Relaxed crystal structures

PdAsO4 (P2/m), relaxed in r2SCAN:
{"group": "P2/m", "cell": {"a": 4.602, "b": 2.903, "c": 4.72, "beta": 95.29}, "sites": [["Pd", "1a", 0, 0, 0], ["As", "1h", 0.5, 0.5, 0.5], ["O", "2m", 0.3042, 0, 0.6488], ["O", "2n", 0.2476, 0.5, 0.1792]]}

AuSnO4 (Cmmm), relaxed in r2SCAN:
{"group": "Cmmm", "cell": {"a": 6.588, "b": 6.504, "c": 3.359}, "sites": [["Sn", "2a", 0, 0, 0], ["Au", "2c", 0.5, 0, 0.5], ["O", "4g", 0.3111, 0, 0], ["O", "4j", 0, 0.193, 0.5]]}

PdTeO4 (Cmmm), relaxed in r2SCAN:
{"group": "Cmmm", "cell": {"a": 6.539, "b": 6.59, "c": 3.346}, "sites": [["Te", "2a", 0, 0, 0], ["Pd", "2c", 0.5, 0, 0.5], ["O", "4g", 0.3049, 0, 0], ["O", "4j", 0, 0.1924, 0.5]]}

BiPdO4 (Cmmm), relaxed in r2SCAN:
{"group": "Cmmm", "cell": {"a": 6.703, "b": 6.702, "c": 3.368}, "sites": [["Bi", "2a", 0, 0, 0], ["Pd", "2c", 0.5, 0, 0.5], ["O", "4g", 0.3204, 0, 0], ["O", "4j", 0, 0.2039, 0.5]]}

PdSbO4 (P21212), relaxed in r2SCAN:
{"group": "P2_12_12", "cell": {"a": 5.176, "b": 4.605, "c": 5.76}, "sites": [["Pd", "2a", 0, 0, 0.8995], ["Sb", "2b", 0, 0.5, 0.394], ["O", "4c", 0.1741, 0.2722, 0.1441], ["O", "4c", 0.323, 0.7465, 0.3736]]}
